Relaxed surfaces of Mg13Al2O16 (C2/m)

Miller indices refer to the conventional cell with roughly a = 10.2 Å, b = 5.9 Å, c = 10.2 Å, beta = 109.5°. A slab's termination, or an adsorbate's site, needn't be the most stable one. Unless it was free, the lattice is the bulk crystal's, which may come from another functional.

A (10-1) slab (6 Al, 39 Mg and 48 O atoms), relaxed in r2SCAN with the first 31 atoms held:
93
Lattice="5.8605 0 0 0 11.7578 0 0 0 24.9141" pbc="T T F"
O 2.93 0.012 11.341
O 0 0.015 11.375
O 0 2.959 11.449
O 0 5.897 11.379
Mg 1.424 7.428 11.418
Mg 4.436 7.428 11.418
Mg 1.506 1.422 11.513
Mg 4.354 1.422 11.513
Mg 1.465 4.425 11.465
Mg 4.395 4.425 11.465
O 2.93 5.891 11.482
Mg 1.465 10.304 11.465
Mg 4.395 10.304 11.465
O 2.93 2.954 11.551
O 0 8.838 11.589
O 2.93 8.836 11.555
O 1.484 1.629 13.542
O 4.377 1.629 13.542
Mg 0 2.975 13.539
O 1.521 4.401 13.542
O 4.34 4.401 13.542
Al 2.93 8.971 13.55
Mg 0 0.021 13.556
Al 2.93 2.83 13.562
Mg 0 5.9 13.556
Mg 2.93 5.9 13.556
O 1.521 7.4 13.57
O 4.34 7.4 13.57
Mg 0 8.826 13.573
O 1.484 10.172 13.57
O 4.377 10.172 13.57
O 0 8.823 6.903
O 2.93 0.022 7.185
O 0 2.957 7.206
O 2.93 5.879 7.207
Mg 1.47 1.469 7.292
Mg 4.39 1.469 7.292
O 2.93 2.953 7.311
Mg 1.473 4.428 7.299
Mg 4.387 4.428 7.299
Mg 1.434 7.426 7.329
Mg 4.426 7.426 7.329
Mg 1.43 10.236 7.318
Mg 4.43 10.236 7.318
O 0 0.014 7.439
O 2.93 8.827 7.362
O 0 5.886 7.46
Mg 2.93 0.022 9.349
O 1.408 1.456 9.37
O 4.452 1.456 9.37
Mg 0 2.935 9.387
Mg 2.93 2.928 9.381
O 1.415 4.452 9.389
O 4.445 4.452 9.389
Mg 2.93 5.876 9.369
Al 0 6.012 9.369
O 1.451 7.211 9.385
O 4.41 7.211 9.385
Mg 2.93 8.861 9.383
O 1.442 10.435 9.364
O 4.418 10.435 9.364
Al 0 11.637 9.369
O 0 2.965 15.534
O 2.93 2.961 15.566
O 2.93 5.918 15.626
Mg 1.472 7.382 15.646
Mg 4.389 7.382 15.646
O 2.93 8.846 15.561
Mg 1.508 10.375 15.599
Mg 4.352 10.375 15.599
O 0 0.03 15.706
Mg 1.48 1.498 15.652
Mg 4.381 1.498 15.652
Mg 1.443 4.362 15.707
Mg 4.417 4.362 15.707
O 0 5.903 15.707
O 0 8.837 15.655
O 2.93 0.019 15.761
Al 0 0.2 17.624
Al 0 5.762 17.615
Mg 2.93 5.956 17.726
Mg 0 8.867 17.714
Mg 2.93 8.875 17.727
O 1.452 1.311 17.775
O 4.409 1.311 17.775
Mg 2.93 2.925 17.829
O 1.456 4.646 17.751
O 4.405 4.646 17.751
O 1.4 7.352 17.752
O 4.461 7.352 17.752
O 1.397 10.339 17.775
O 4.464 10.339 17.775
Mg 2.93 11.742 17.755

A (111) slab (6 Al, 39 Mg and 48 O atoms), relaxed in r2SCAN with the first 31 atoms held:
93
Lattice="5.8968 0 0 -0.0869 11.7719 0 0 0 24.8987" pbc="T T F"
Mg 0.029 2.906 11.329
Al 2.895 2.881 11.31
O 4.308 10.22 11.319
Mg 0.029 0.008 11.403
Mg 2.977 0.008 11.403
O 4.376 1.542 11.402
O 1.531 4.361 11.401
O 4.367 4.39 11.421
Mg -0.014 5.894 11.403
Mg 2.934 5.894 11.403
O 1.501 7.398 11.384
O 4.337 7.427 11.404
O 1.492 10.245 11.403
O 1.56 1.567 11.487
Mg -0.058 8.882 11.477
Al 2.973 8.907 11.495
O 2.966 2.976 13.418
O 2.87 8.769 13.368
O 2.895 0.095 13.476
Mg 4.43 1.395 13.462
Mg 1.495 1.5 13.488
O 0.005 2.966 13.481
Mg 1.478 4.424 13.478
Mg 4.426 4.424 13.478
O -0.01 5.873 13.538
O 2.951 5.882 13.475
Mg 1.461 7.348 13.468
Mg 4.423 7.453 13.494
O 0.061 8.753 13.48
Mg 1.434 10.31 13.478
O 0.086 0.079 13.588
O 1.313 1.343 6.966
O 4.479 10.388 7.12
O 4.44 1.416 7.226
O 1.397 4.469 7.227
O 4.552 4.587 7.162
Mg 2.943 5.858 7.226
O 1.349 7.239 7.16
O 4.473 7.306 7.189
Mg -0.027 8.85 7.22
Mg 2.926 8.86 7.221
O 1.369 10.349 7.188
Mg 2.936 0.003 7.282
Mg 5.837 2.922 7.28
Al 0.043 0.048 7.406
Mg 2.754 2.753 7.398
Al -0.01 5.886 7.373
O -0.014 5.921 9.24
O 5.788 11.709 9.212
O 5.795 3.045 9.275
Mg 1.448 4.334 9.347
Mg 4.392 4.433 9.348
O 2.93 5.905 9.28
Mg 4.386 7.398 9.346
O -0.023 8.819 9.267
O 2.91 8.814 9.282
Mg 4.375 10.287 9.326
O 2.97 11.691 9.268
Mg 4.426 1.46 9.352
O 2.987 3.014 9.387
Mg 1.461 7.395 9.359
Mg 1.45 10.385 9.353
O 4.508 1.437 15.528
O 1.459 1.464 15.547
O 1.429 4.49 15.539
O 4.482 4.451 15.509
O 1.395 7.274 15.452
O 4.485 7.295 15.534
O 1.377 10.374 15.533
Mg 2.924 11.738 15.531
Al 5.803 11.711 15.534
Mg 0.023 2.965 15.613
Mg 2.968 2.971 15.609
Mg -0.023 8.838 15.633
Mg 2.944 8.845 15.62
O 4.464 10.412 15.613
Mg 2.934 5.949 15.723
Al 0.05 5.972 15.697
O 0.051 0.054 17.47
O 5.841 5.802 17.481
Mg 1.517 1.475 17.634
Mg 4.448 1.478 17.643
O 2.977 2.926 17.627
O 3.017 8.931 17.598
O 2.98 0.04 17.705
O 0.033 2.935 17.711
Mg 4.455 4.388 17.673
Mg 1.516 4.563 17.733
O 3.087 5.774 17.718
O 5.766 8.95 17.698
Mg 1.453 10.159 17.696
Mg 4.381 10.354 17.658
Mg 4.398 7.391 17.764

A (20-3) slab (8 Al, 52 Mg and 64 O atoms), relaxed in r2SCAN with the first 47 atoms held:
124
Lattice="5.8605 0 0 -2.9302 15.2907 0 0 0 27.5657" pbc="T T F"
O 0 9.022 11.463
O 2.93 9.033 11.495
O 1.521 1.446 11.586
O 4.34 1.446 11.586
Mg 0 0 11.983
Mg 2.93 0 11.983
Mg -1.465 7.645 11.983
Mg 1.465 7.645 11.983
O -1.41 13.845 12.379
O 1.41 13.845 12.379
O 0 6.257 12.471
O 2.93 6.269 12.503
Mg 1.506 4.866 12.723
Mg 4.354 4.866 12.723
Al 0 12.339 12.828
Mg 2.93 12.472 12.766
O 2.93 3.382 13.105
O -1.447 11.178 13.137
O 1.447 11.178 13.137
O 0 3.405 13.205
Mg 1.465 1.991 13.59
Mg 4.395 1.991 13.59
Mg 2.93 9.636 13.59
O 2.93 0.576 13.975
O -1.447 8.094 14.043
O 1.447 8.094 14.043
O 0 0.599 14.075
Mg 2.93 6.8 14.414
Al 0 6.933 14.352
Mg -1.506 14.406 14.457
Mg 1.506 14.406 14.457
O 0 13.014 14.71
O 2.93 13.003 14.678
O 1.41 5.427 14.801
O 4.451 5.427 14.801
Mg 0 3.981 15.198
Mg 2.93 3.981 15.198
Mg -1.465 11.626 15.198
Mg 1.465 11.626 15.198
O 1.41 2.535 15.594
O 4.451 2.535 15.594
O 2.93 10.238 15.686
O 0 10.25 15.718
Mg -1.424 8.847 15.939
Mg 1.424 8.847 15.939
Al 0 1.03 16.043
Mg 2.93 1.163 15.981
Mg 2.93 1.139 7.157
O -1.49 15.222 7.558
O 1.49 15.222 7.558
O 2.93 7.672 7.725
O 2.93 4.776 8.03
Mg 0 13.94 8.032
Mg 1.649 6.273 8.117
Mg 4.212 6.273 8.117
Al 2.93 14.149 8.064
O 0 5.137 8.394
O -1.556 12.712 8.353
O 1.556 12.712 8.353
Mg 1.469 3.659 8.807
Mg 4.392 3.659 8.807
Mg 0 11.222 8.835
Mg 2.93 11.257 8.82
O 2.93 2.137 8.923
O 0 2.268 9.172
O -1.514 9.876 9.151
O 1.514 9.876 9.151
Al 2.93 8.413 9.392
Mg 1.441 0.846 9.492
Mg 4.42 0.846 9.492
Mg 0 8.568 9.599
O 1.434 7.2 9.87
O 4.427 7.2 9.87
O 2.93 14.691 9.892
O 0 14.692 9.968
Mg 0 5.754 10.38
Mg -1.461 13.258 10.424
Mg 1.461 13.258 10.424
O 1.522 4.047 10.797
O 4.339 4.047 10.797
O 0 11.899 10.841
O 2.93 11.895 10.76
Mg 0 2.817 11.209
Al 2.93 2.946 11.297
Mg -1.439 10.395 11.282
Mg 1.439 10.395 11.282
O 0 7.368 16.263
O -1.479 15.142 16.302
O 1.479 15.142 16.302
O 2.93 7.41 16.367
Mg 1.475 5.976 16.817
Mg 4.385 5.976 16.817
Mg 0 13.618 16.793
O 0 4.563 17.181
O 2.93 4.593 17.189
O -1.472 12.092 17.218
O 1.472 12.092 17.218
Al 2.93 10.967 17.555
Mg 0 10.781 17.65
O 0 1.633 17.798
Mg 1.46 3.097 17.827
Mg 4.4 3.097 17.827
O 2.93 1.66 17.98
O -1.485 9.43 18.064
O 1.485 9.43 18.064
Mg 0 7.885 18.312
Mg 1.445 0.294 18.385
Mg 4.416 0.294 18.385
Mg 2.93 8.017 18.741
O 0 14.172 18.72
O 1.508 6.573 18.776
O 4.352 6.573 18.776
Al 2.93 5.119 19.088
Mg -1.52 12.936 19.114
Mg 1.52 12.936 19.114
O 2.93 14.36 19.129
Mg 0 5.15 19.309
O 2.93 11.514 19.379
O 1.582 4.084 19.538
O 4.278 4.084 19.538
O 0 11.347 19.769
Mg -1.589 10.191 20.01
Mg 1.589 10.191 20.01
O 2.93 8.961 20.519
